Relaxed structures from a DFT study of interstitial H near the interface of amorphous Al2O3 on amorphous InGaZnO4

They can include metastable forms and reference structures, such as a clean host or a free molecule. Learned potentials proposed many of the starting structures, and made any amorphous part.

A periodic cell (Al52Ga20HIn20O158Zn20, charge -1), relaxed in r2SCAN:
271
Lattice="11 0 0 0 11 0 0 0 25.6374" pbc="T T T"
O 7.579 9.492 0.206
O 0.285 9.921 0.212
Ga 8.281 3.776 0.324
In 2.55 3.96 0.504
O 5.664 7.172 0.593
Zn 3.562 0.554 0.716
Zn 7.021 0.275 0.767
Ga 5.673 5.298 1.081
O 8.934 5.367 1.065
In 3.553 7.524 1.107
O 1.376 7.73 1.13
In 9.415 9.102 1.057
O 5.838 3.244 1.168
In 10.931 6.154 1.189
O 3.819 5.395 1.304
O 3.076 2.223 1.648
O 9.084 2.695 1.6
O 3.324 9.817 1.594
O 0.382 0.973 1.732
Zn 10.988 2.903 1.673
Zn 1.446 9.656 1.855
O 0.932 4.5 2.163
O 5.787 0.319 2.346
O 8.735 10.664 2.388
O 9.63 7.563 2.53
Ga 5.756 2.149 2.584
O 6.374 5.575 2.842
Zn 8.418 5.851 2.949
Ga 10.316 0.32 3.074
O 4.268 7.711 3.099
Ga 2.81 2.063 3.452
Zn 8.835 2.915 3.513
O 0.353 9.752 3.484
In 4.23 9.901 3.51
O 1.035 6.75 3.7
O 7.136 2.135 3.807
O 4.559 2.726 3.897
Zn 4.958 4.743 3.976
Ga 1.308 4.907 3.979
Ga 10.704 8 3.991
In 7.33 10.964 4.132
O 2.864 0.393 4.156
O 9.371 4.6 4.22
O 1.555 3.037 4.314
Zn 2.853 7.151 4.324
In 6.016 7.354 4.302
O 10.063 1.503 4.45
O 5.993 9.419 4.46
O 3.175 5.215 4.581
O 7.924 6.927 4.979
Zn 1.553 10.225 5.045
O 2.931 8.883 5.144
O 8.748 10.088 5.42
Ga 5.687 2.488 5.51
O 6.156 4.291 5.514
Zn 0.112 2.994 5.653
O 10.647 8.182 5.791
O 6.52 0.933 5.925
O 0.832 4.963 5.913
In 8.302 5.02 5.948
O 5.011 6.877 6.121
In 9.738 0.584 6.44
In 2.773 4.167 6.457
O 4.116 2.436 6.61
In 8.622 8.286 6.576
O 0.799 10.812 6.745
Zn 0.264 6.587 6.77
O 9.704 2.684 6.997
In 3.865 8.364 6.966
Zn 2.708 0.995 7.091
O 1.484 2.584 7.159
Zn 5.666 5.455 7.329
O 9.375 6.362 7.385
O 4.105 10.48 7.35
O 1.729 7.732 7.634
In 6.301 10.899 7.686
O 7.405 4.471 7.77
O 6.997 8.9 7.804
Ga 0.78 9.339 7.892
O 8.402 0.475 8.104
O 4.021 4.601 8.117
In 8.063 2.6 8.474
O 6.046 1.921 8.64
Ga 4.385 2.757 8.559
O 10.092 9.102 8.663
In 0.226 3.11 8.761
Zn 8.482 5.587 9.001
O 3.248 1.27 9.148
O 4.173 8.405 9.09
O 5.962 6.192 9.22
Ga 3.818 10.309 9.259
O 1.907 9.841 9.364
O 9.416 3.881 9.595
Zn 2.246 7.687 9.595
O 10.816 1.285 9.748
In 6.312 8.224 9.67
O 5.587 10.506 9.946
In 9.281 10.909 9.946
O 1.727 3.925 9.952
Zn 1.532 0.578 10.118
Ga 4.672 5.318 10.181
Ga 9.992 7.947 10.175
O 8.331 7.104 10.254
O 4.561 3.439 10.399
O 0.516 6.996 10.428
Zn 6.065 1.414 10.589
O 8.024 1.532 10.593
O 3.205 6.427 10.736
Ga 2.871 2.98 11.132
O 9.825 9.418 11.358
In 9.292 2.853 11.548
In 1.282 5.38 11.541
O 2.174 1.387 11.726
O 5.455 5.95 11.924
Zn 7.537 6.248 11.918
Ga 4.242 7.55 11.924
O 3.379 9.367 11.861
O 5.903 8.517 11.959
O 0.032 3.704 12.12
O 5.238 1.325 12.323
Zn 5.055 10.391 12.274
O 8.207 4.503 12.355
O 2.795 4.182 12.514
O 10.132 1.194 12.873
Ga 0.978 1.258 13.096
Ga 9.8 8.917 13.129
Zn 4.289 4.989 13.245
O 8.316 7.733 13.212
Ga 2.289 9.078 13.337
O 3.306 7.304 13.483
O 0.543 8.244 13.535
O 0.692 5.574 13.692
Ga 6.698 8.43 13.737
Ga 5.913 2.173 13.76
Al 0.123 3.954 13.844
O 1.52 10.725 13.947
O 7.745 2.283 14
O 5.87 4.037 14.033
Al 7.952 4.092 14.026
O 6.298 10.192 14.042
O 1.066 2.571 14.381
O 9.488 9.916 14.645
Al 0.65 6.924 14.738
In 9.301 1.051 14.813
O 9.624 3.872 14.817
O 7.585 5.563 14.996
O 3.122 9.183 15.114
O 5.757 7.513 15.163
O 4.116 5.648 15.307
Al 3.706 7.466 15.3
O 5.287 1.446 15.388
Al 5.848 5.372 15.424
Al 6.17 10.911 15.629
O 10.2 7.142 15.735
Al 1.949 10.379 15.668
O 2.022 6.756 15.802
O 3.124 3.363 15.913
Al 1.502 2.504 16.122
Al 2.562 5.044 16.135
Al 9.838 8.911 16.079
O 7.766 0.421 16.247
Al 8.576 6.458 16.184
O 2.238 0.939 16.351
O 0.81 4.263 16.388
O 8.169 8.245 16.387
O 0.48 9.608 16.414
O 10.462 1.905 16.485
Al 4.614 2.683 16.499
Al 10.109 3.697 16.61
O 5.799 4.029 16.678
O 5.549 9.699 16.739
Al 6.454 8.101 16.897
O 8.88 4.92 17.157
O 4.078 7.636 17.322
O 6.82 6.299 17.363
Al 7.183 4.426 17.677
O 2.766 10.107 17.743
Al 7.799 0.929 17.902
O 2.677 5.187 17.917
Al 4.262 9.298 17.879
O 4.301 1.863 18.006
O 1.553 2.51 18.111
O 7.512 2.662 18.085
Al 1.019 9.522 18.124
Al 2.621 0.975 18.206
Al 2.835 6.862 18.358
O 10.265 3.432 18.506
Al 1.227 4.28 18.563
O 1.425 7.875 18.562
O 10.237 9.025 18.612
O 6.384 0.301 18.711
Al 10.861 1.742 18.658
O 6.704 8.425 18.708
O 0.873 0.166 18.845
O 9.31 0.692 18.758
O 0.127 5.669 18.825
H 7.329 2.736 19.051
Al 9.484 4.966 19.232
Al 7.232 6.762 19.183
O 8.986 6.769 19.258
Al 10.745 7.357 19.252
O 7.461 4.778 19.403
Al 5.089 1.393 19.553
O 4.547 9.284 19.685
Al 9.494 10.203 19.702
Al 6.363 9.847 19.87
O 3.324 0.795 19.959
O 3.473 6.727 20.008
O 1.862 4.225 20.334
O 6.058 2.736 20.438
O 5.952 6.368 20.373
O 0.42 1.881 20.467
O 7.998 10.085 20.537
Al 0.969 0.172 20.744
Al 6.149 4.606 20.826
Al 4.848 7.713 20.808
O 2.008 9.694 20.833
O 5.575 0.303 20.966
O 9.778 4.672 20.961
O 0.117 7.4 20.988
Al 3.715 10.342 21.035
Al 2.948 5.43 21.066
O 10.435 10.357 21.128
Al 1.283 2.983 21.471
O 6.221 8.726 21.495
O 4.382 4.502 21.602
Al 0.073 5.742 21.846
Al 1.642 8.138 21.785
Al 6.609 1.608 21.866
O 3.616 8.334 22.02
O 1.856 6.264 22.178
Al 7.595 9.591 22.192
O 8.266 2.32 22.263
O 7.184 4.84 22.317
Al 8.864 4.186 22.416
O 2.682 2.444 22.491
O 1.021 0.434 22.551
O 0.461 3.98 22.649
O 3.854 10.918 22.809
Al 4.134 3.342 22.926
Al 10.613 10.23 22.913
O 7 0.082 23.049
O 9.07 9.061 23.023
O 5.604 2.38 23.13
O 9.777 5.929 23.092
Al 2.471 0.861 23.338
O 0.758 8.823 23.275
O 5.013 6.452 23.456
Al 4.143 7.923 23.647
Al 6.554 5.768 23.707
Al 9.274 7.444 23.79
Al 5.348 10.836 23.787
Al 8.714 1.73 23.897
O 10.006 0.539 24.191
O 9.314 3.546 24.195
O 7.562 7.168 24.185
Al 0.096 3.949 24.347
O 5.365 9.121 24.253
O 4.047 3.481 24.68
O 2.826 8.035 24.767
O 2.154 0.565 24.995
Al 5.708 2.647 25.037
Al 1.043 8.384 25.025
O 6.666 4.609 25.074
O 7.504 1.966 25.189
O 0.979 5.18 25.205
O 10.264 7.661 25.237
Al 6.564 8.235 25.216
O 5.197 0.827 25.25
O 0.58 2.592 25.349
Al 0.447 0.759 25.523

A periodic cell (Al52Ga20HIn20O158Zn20, charge +1), relaxed in HSE06:
271
Lattice="11 0 0 0 11 0 0 0 25.6374" pbc="T T T"
O 7.598 9.445 0.181
O 0.258 9.903 0.202
In 2.575 3.966 0.483
Ga 8.05 3.586 0.64
O 5.683 7.246 0.634
Zn 6.843 0.123 0.689
Zn 3.548 0.569 0.673
Ga 5.686 5.408 1.045
In 3.543 7.538 1.05
O 8.908 5.176 1.121
In 10.907 6.094 1.145
O 1.361 7.695 1.096
In 9.411 9.06 1.068
O 6.105 3.167 1.198
O 3.845 5.402 1.246
O 3.119 2.248 1.628
Zn 10.948 2.875 1.609
O 3.337 9.81 1.552
O 0.416 0.939 1.718
O 9.071 2.52 1.748
Zn 1.456 9.651 1.804
O 0.905 4.45 2.165
O 5.784 0.26 2.33
O 9.656 7.467 2.497
O 8.799 10.517 2.495
Ga 5.837 2.067 2.606
O 6.361 5.564 2.839
Zn 8.425 5.778 2.984
Ga 10.366 0.28 3.065
O 4.278 7.687 3.054
Ga 2.847 2.015 3.423
O 0.397 9.691 3.463
In 4.252 9.854 3.459
Zn 8.88 2.796 3.655
O 1.076 6.686 3.681
O 7.17 1.998 3.867
O 4.611 2.647 3.872
Ga 10.755 7.937 3.93
Zn 5.005 4.655 3.986
Ga 1.353 4.848 3.959
O 2.881 0.329 4.081
In 7.385 10.867 4.177
O 1.629 2.987 4.345
O 9.307 4.528 4.289
Zn 2.885 7.093 4.269
In 5.997 7.313 4.293
O 6.014 9.363 4.393
O 10.144 1.398 4.506
O 3.216 5.154 4.552
O 7.883 6.878 4.994
Zn 1.596 10.163 5.018
O 2.966 8.818 5.114
Ga 5.698 2.381 5.526
O 6.179 4.181 5.52
O 8.75 10.049 5.531
Zn 0.147 2.944 5.696
O 10.617 8.079 5.718
O 0.869 4.903 5.881
O 6.535 0.834 5.956
In 8.243 4.996 5.975
O 5.035 6.827 6.121
In 2.791 4.038 6.384
In 9.787 0.516 6.51
O 4.125 2.317 6.585
In 8.656 8.209 6.579
Zn 0.282 6.533 6.719
O 0.831 10.722 6.722
In 3.858 8.297 6.934
O 9.723 2.586 7.024
Zn 2.733 0.933 7.136
O 1.491 2.533 7.198
O 4.131 10.388 7.306
Zn 5.629 5.402 7.397
O 9.391 6.296 7.372
O 1.732 7.697 7.607
In 6.367 10.799 7.692
O 7.418 4.429 7.794
O 7.054 8.795 7.811
Ga 0.827 9.308 7.932
O 3.992 4.491 8.006
O 8.437 0.411 8.152
In 8.084 2.546 8.498
Ga 4.415 2.716 8.563
O 10.133 9.05 8.64
O 6.082 1.883 8.652
In 0.25 3.015 8.834
Zn 8.55 5.503 9.021
O 4.196 8.324 9.029
O 3.335 1.169 9.134
Ga 3.881 10.218 9.202
O 5.917 6.11 9.285
O 1.972 9.769 9.366
O 10.973 1.083 9.551
O 9.429 3.775 9.622
Zn 2.264 7.6 9.578
In 6.295 8.134 9.652
O 5.699 10.377 9.788
O 1.693 3.901 10.001
In 9.369 10.914 9.98
Ga 9.99 7.9 10.143
Zn 1.668 0.506 10.177
O 8.333 7.05 10.228
O 4.532 3.435 10.374
Ga 4.707 5.293 10.384
O 0.496 6.93 10.388
Zn 6.132 1.238 10.555
O 8.086 1.479 10.592
O 3.223 6.433 10.774
Ga 2.881 3.02 11.182
O 9.754 9.369 11.304
In 1.239 5.348 11.585
O 2.178 1.432 11.742
In 9.171 2.835 11.717
O 3.387 9.38 11.865
O 5.448 5.94 12.036
Zn 7.545 6.265 11.975
Ga 4.229 7.529 11.993
O 5.897 8.491 11.956
O 5.269 1.22 12.249
O 10.932 3.721 12.165
O 8.127 4.513 12.41
Zn 5.003 10.336 12.428
O 2.857 4.265 12.503
O 10.15 1.149 12.829
Ga 0.972 1.309 13.112
Ga 9.799 8.92 13.097
O 8.302 7.743 13.21
Ga 2.288 9.134 13.349
Zn 4.362 4.898 13.443
O 0.555 8.276 13.424
O 3.27 7.371 13.524
Ga 5.95 2.04 13.705
O 0.625 5.593 13.656
O 7.802 2.196 13.817
Ga 6.697 8.435 13.765
Al -0.001 3.999 13.91
O 1.526 10.771 13.945
O 5.88 3.84 14.028
Al 7.761 4.062 14.075
O 6.262 10.185 14.078
O 1.006 2.635 14.359
Al 0.67 6.974 14.648
O 9.483 9.931 14.575
In 9.311 1.057 14.806
O 9.483 3.88 14.849
O 7.473 5.576 15.051
O 3.102 9.241 15.124
O 5.759 7.609 15.225
O 4.146 5.706 15.348
Al 3.655 7.517 15.33
O 5.331 1.449 15.385
O 10.214 7.234 15.587
Al 1.939 10.447 15.685
Al 6.202 10.931 15.677
Al 5.839 5.684 15.838
O 1.989 6.771 15.75
O 3.08 3.414 15.853
Al 8.661 6.482 16.044
Al 9.831 8.967 16.025
Al 1.4 2.555 16.116
Al 2.504 5.069 16.116
O 7.843 0.3 16.236
O 2.222 1.021 16.318
O 10.529 1.89 16.45
Al 4.603 2.759 16.419
O 0.712 4.281 16.393
O 8.204 8.231 16.368
O 0.442 9.68 16.393
Al 9.842 3.591 16.677
O 5.751 4.096 16.79
O 5.546 9.755 16.797
Al 6.518 8.21 16.926
O 8.08 2.811 17.216
O 8.929 5.151 17.207
O 3.975 7.686 17.273
O 6.653 6.381 17.38
Al 7.294 4.32 17.623
O 2.708 10.18 17.688
Al 7.903 1.165 17.774
Al 4.18 9.333 17.816
O 4.282 1.921 17.924
O 2.614 5.245 17.877
O 1.536 2.563 18.118
Al 0.968 9.598 18.103
Al 2.619 1.06 18.153
Al 2.76 6.911 18.33
O 10.284 3.508 18.529
Al 1.133 4.353 18.46
O 6.486 0.542 18.642
O 1.388 7.964 18.554
O 10.192 9.101 18.602
Al 10.889 1.817 18.678
O 6.759 8.492 18.705
O 9.312 0.849 18.795
O 0.106 5.775 18.821
O 0.844 0.221 18.862
Al 7.213 6.785 19.144
Al 9.477 5.057 19.204
O 7.487 4.703 19.346
Al 10.703 7.444 19.257
Al 5.091 1.487 19.449
O 8.944 6.829 19.363
O 4.551 9.341 19.592
Al 9.472 10.313 19.66
Al 6.377 9.955 19.753
O 3.315 0.872 19.892
O 3.505 6.782 19.935
O 1.865 4.332 20.279
O 5.97 6.362 20.347
O 0.406 1.949 20.509
O 5.977 2.751 20.462
O 7.972 10.219 20.505
Al 0.962 0.228 20.736
Al 4.876 7.769 20.709
O 5.511 0.297 20.843
Al 6.176 4.59 20.765
O 2.029 9.774 20.836
O 9.854 4.748 20.945
Al 3.737 10.424 20.947
Al 2.997 5.493 21.006
O 0.164 7.482 20.968
O 10.408 10.432 21.106
H 8.931 1.815 21.377
Al 1.349 3.081 21.408
O 6.231 8.748 21.411
O 4.398 4.561 21.614
Al 1.679 8.212 21.746
Al 6.472 1.528 21.794
Al 0.214 5.821 21.766
O 3.658 8.374 21.965
O 8.278 1.972 22.072
O 1.944 6.374 22.129
Al 7.56 9.629 22.115
O 7.218 4.86 22.307
Al 8.97 4.635 22.432
O 2.706 2.46 22.451
O 1.001 0.452 22.552
O 0.655 4.135 22.618
O 3.853 10.969 22.769
Al 4.15 3.365 22.897
Al 10.601 10.251 22.877
O 6.864 0.049 22.986
O 9.866 6.085 23.026
O 9.028 9.124 22.988
O 5.657 2.437 23.101
Al 2.459 0.889 23.298
O 0.724 8.837 23.264
O 4.999 6.475 23.54
Al 4.111 7.933 23.595
Al 6.523 5.76 23.698
Al 8.831 1.833 23.84
O 9.403 3.559 23.832
Al 9.272 7.542 23.76
Al 5.296 10.807 23.768
O 9.999 0.543 24.165
O 7.576 7.146 24.156
Al 0.132 3.924 24.253
O 5.322 9.118 24.266
O 4.059 3.428 24.676
O 2.803 8.051 24.735
O 2.147 0.596 24.967
Al 5.758 2.683 24.973
Al 1.02 8.379 24.999
O 7.587 2.081 25.076
O 6.564 4.638 25.092
O 5.25 0.836 25.233
O 0.974 5.116 25.218
O 10.229 7.648 25.244
Al 6.555 8.218 25.153
O 0.463 2.561 25.307
Al 0.429 0.736 25.485

A periodic cell (Al52Ga20HIn20O158Zn20, charge +1), relaxed in HSE06:
271
Lattice="11 0 0 0 11 0 0 0 25.6374" pbc="T T T"
O 7.571 9.458 0.231
O 0.252 9.897 0.224
Ga 8.291 3.74 0.304
In 2.572 3.951 0.498
O 5.666 7.181 0.602
Zn 6.914 0.221 0.682
Zn 3.532 0.547 0.682
Ga 5.675 5.306 1.066
O 8.962 5.322 1.062
In 3.561 7.516 1.072
O 1.381 7.703 1.117
In 9.4 9.066 1.056
O 5.842 3.23 1.179
In 10.941 6.124 1.154
O 3.824 5.394 1.292
O 3.053 2.214 1.644
O 9.079 2.68 1.614
Zn 10.988 2.88 1.626
O 3.326 9.813 1.594
O 0.38 0.947 1.724
Zn 1.448 9.642 1.821
O 0.91 4.475 2.188
O 5.807 0.293 2.344
O 9.649 7.524 2.521
O 8.784 10.568 2.47
Ga 5.801 2.115 2.574
O 6.371 5.583 2.847
Zn 8.427 5.798 2.916
Ga 10.35 0.287 3.077
O 4.285 7.706 3.072
Ga 2.841 2.029 3.443
Zn 8.849 2.866 3.519
O 0.393 9.721 3.485
In 4.252 9.884 3.477
O 1.062 6.718 3.716
O 7.155 2.07 3.823
O 4.595 2.679 3.885
Zn 4.986 4.689 3.968
Ga 1.349 4.878 3.972
Ga 10.738 7.972 3.952
O 2.897 0.361 4.148
In 7.358 10.917 4.126
O 9.3 4.564 4.25
Zn 2.879 7.122 4.276
In 6.006 7.342 4.281
O 1.632 3.015 4.361
O 6.005 9.398 4.426
O 10.108 1.458 4.47
O 3.208 5.187 4.575
O 7.883 6.92 5.001
Zn 1.59 10.187 5.029
O 2.958 8.842 5.127
Ga 5.713 2.429 5.499
O 6.165 4.236 5.517
O 8.733 10.074 5.479
Zn 0.141 2.96 5.671
O 10.617 8.13 5.745
O 6.577 0.899 5.944
O 0.86 4.921 5.902
In 8.243 5.028 5.938
O 5.046 6.864 6.119
In 2.794 4.067 6.394
In 9.76 0.543 6.452
O 4.154 2.358 6.595
In 8.635 8.243 6.553
Zn 0.274 6.559 6.716
O 0.802 10.753 6.723
In 3.868 8.325 6.929
O 9.754 2.597 7.027
Zn 2.761 0.962 7.101
O 1.511 2.538 7.179
O 4.15 10.424 7.298
Zn 5.639 5.415 7.355
O 9.381 6.332 7.359
O 1.729 7.723 7.609
In 6.369 10.842 7.67
O 7.434 4.439 7.764
O 7.064 8.845 7.816
Ga 0.817 9.331 7.914
O 4.005 4.526 8.024
O 8.447 0.435 8.127
In 8.096 2.563 8.469
Ga 4.43 2.737 8.554
O 6.096 1.901 8.656
O 10.139 9.092 8.677
In 0.262 3.026 8.796
Zn 8.546 5.53 8.989
O 4.197 8.359 9.027
O 3.337 1.198 9.134
Ga 3.886 10.259 9.189
O 5.937 6.14 9.251
O 1.975 9.803 9.347
O 10.955 1.152 9.647
O 9.44 3.798 9.593
Zn 2.269 7.647 9.569
In 6.296 8.163 9.639
O 5.693 10.409 9.8
In 9.377 10.905 9.943
O 1.717 3.908 9.964
Zn 1.664 0.527 10.17
O 8.345 7.06 10.226
Ga 9.995 7.92 10.162
Ga 4.708 5.309 10.316
O 4.546 3.448 10.371
O 0.512 6.965 10.393
Zn 6.149 1.271 10.56
O 8.104 1.471 10.59
O 3.227 6.447 10.75
Ga 2.884 3.015 11.156
O 9.761 9.389 11.329
In 1.279 5.372 11.538
In 9.24 2.841 11.627
O 2.198 1.427 11.752
Zn 7.554 6.246 11.938
O 5.898 8.495 11.934
O 3.384 9.382 11.879
O 5.457 5.947 11.99
Ga 4.231 7.539 11.973
O 10.991 3.72 12.101
O 5.302 1.243 12.268
O 8.158 4.484 12.359
Zn 5.015 10.352 12.387
O 2.851 4.256 12.486
O 10.16 1.19 12.872
Ga 0.994 1.299 13.125
Ga 9.796 8.921 13.115
O 8.307 7.736 13.205
Zn 4.363 4.914 13.371
Ga 2.296 9.128 13.366
O 3.291 7.358 13.519
O 0.554 8.282 13.467
O 0.661 5.6 13.626
Ga 5.942 2.079 13.733
Ga 6.689 8.411 13.74
Al 0.053 3.995 13.825
O 7.787 2.225 13.937
O 5.893 3.895 14.002
Al 7.81 4.072 14.03
O 1.537 10.769 13.98
O 6.254 10.159 14.053
O 1.054 2.652 14.357
O 9.482 9.911 14.62
Al 0.682 6.953 14.658
In 9.3 1.039 14.818
O 9.557 3.948 14.8
O 7.496 5.585 14.978
O 3.107 9.217 15.14
O 5.756 7.565 15.204
O 4.142 5.675 15.335
Al 3.676 7.497 15.327
O 5.282 1.421 15.381
O 10.221 7.175 15.618
Al 6.156 10.893 15.641
Al 5.854 5.6 15.726
Al 1.94 10.41 15.719
O 2.008 6.75 15.76
O 3.087 3.382 15.907
Al 8.642 6.444 16.04
Al 1.429 2.54 16.115
Al 2.548 5.061 16.129
Al 9.842 8.913 16.053
O 7.771 0.322 16.232
O 2.186 0.988 16.378
O 10.475 1.953 16.406
O 0.774 4.296 16.413
O 8.199 8.188 16.389
O 0.456 9.624 16.423
Al 4.588 2.693 16.467
Al 10.059 3.734 16.578
O 5.772 4.024 16.71
O 5.547 9.704 16.77
Al 6.495 8.144 16.927
O 8.866 5.015 17.127
O 6.659 6.291 17.348
O 4.024 7.663 17.31
O 7.798 2.677 17.735
Al 7.192 4.372 17.669
O 2.728 10.124 17.718
Al 7.786 0.924 17.866
O 2.703 5.223 17.904
Al 4.227 9.316 17.865
O 4.263 1.889 17.99
O 1.475 2.56 18.146
Al 0.987 9.52 18.139
Al 2.591 1.006 18.211
H 8.672 2.854 18.231
Al 2.833 6.888 18.38
O 10.018 3.355 18.501
Al 1.323 4.326 18.588
O 1.393 7.856 18.551
O 10.229 9.01 18.629
O 6.369 0.359 18.693
O 9.304 0.683 18.725
Al 10.846 1.754 18.709
O 6.724 8.423 18.715
O 0.857 0.179 18.852
O 0.108 5.597 18.851
Al 7.213 6.738 19.173
Al 9.447 4.967 19.272
O 8.969 6.752 19.279
Al 10.728 7.329 19.257
O 7.453 4.751 19.374
Al 5.072 1.432 19.541
O 4.54 9.294 19.659
Al 9.483 10.205 19.69
O 3.308 0.806 19.944
Al 6.35 9.876 19.855
O 3.472 6.734 20.018
O 1.909 4.234 20.347
O 5.949 6.356 20.373
O 0.414 1.895 20.484
O 5.967 2.759 20.468
O 7.983 10.111 20.518
Al 0.956 0.172 20.747
Al 6.132 4.589 20.823
Al 4.857 7.724 20.796
O 2 9.695 20.825
O 5.561 0.308 20.948
O 9.773 4.66 20.985
O 0.116 7.379 20.984
Al 3.708 10.354 21.011
Al 2.96 5.456 21.108
O 10.419 10.361 21.119
Al 1.302 2.992 21.473
O 6.213 8.744 21.475
O 4.377 4.533 21.662
Al 6.587 1.633 21.834
Al 1.633 8.137 21.779
Al 0.069 5.737 21.861
O 3.616 8.336 22.006
O 1.848 6.28 22.195
Al 7.591 9.602 22.167
O 8.242 2.328 22.253
O 7.168 4.835 22.321
Al 8.841 4.174 22.421
O 1.001 0.424 22.548
O 2.678 2.43 22.501
O 0.486 3.989 22.648
O 3.841 10.916 22.791
Al 4.133 3.322 22.93
Al 10.595 10.218 22.899
O 7.013 0.096 23.035
O 9.054 9.052 23.007
O 5.589 2.344 23.145
O 9.78 5.918 23.108
Al 2.453 0.841 23.326
O 0.739 8.815 23.272
O 5.022 6.492 23.505
Al 4.142 7.958 23.636
Al 6.548 5.766 23.708
Al 5.347 10.863 23.74
Al 9.272 7.439 23.78
Al 8.677 1.695 23.867
O 9.981 0.516 24.18
O 9.309 3.523 24.187
O 7.568 7.156 24.189
O 5.371 9.15 24.242
Al 0.093 3.917 24.332
O 4.051 3.465 24.687
O 2.826 8.061 24.765
O 2.126 0.529 24.981
Al 5.707 2.644 25.038
Al 1.033 8.379 25.014
O 6.663 4.61 25.09
O 5.192 0.812 25.245
O 7.496 1.961 25.185
O 0.989 5.119 25.225
O 10.257 7.647 25.238
Al 6.552 8.224 25.187
O 0.558 2.556 25.334
Al 0.418 0.732 25.502
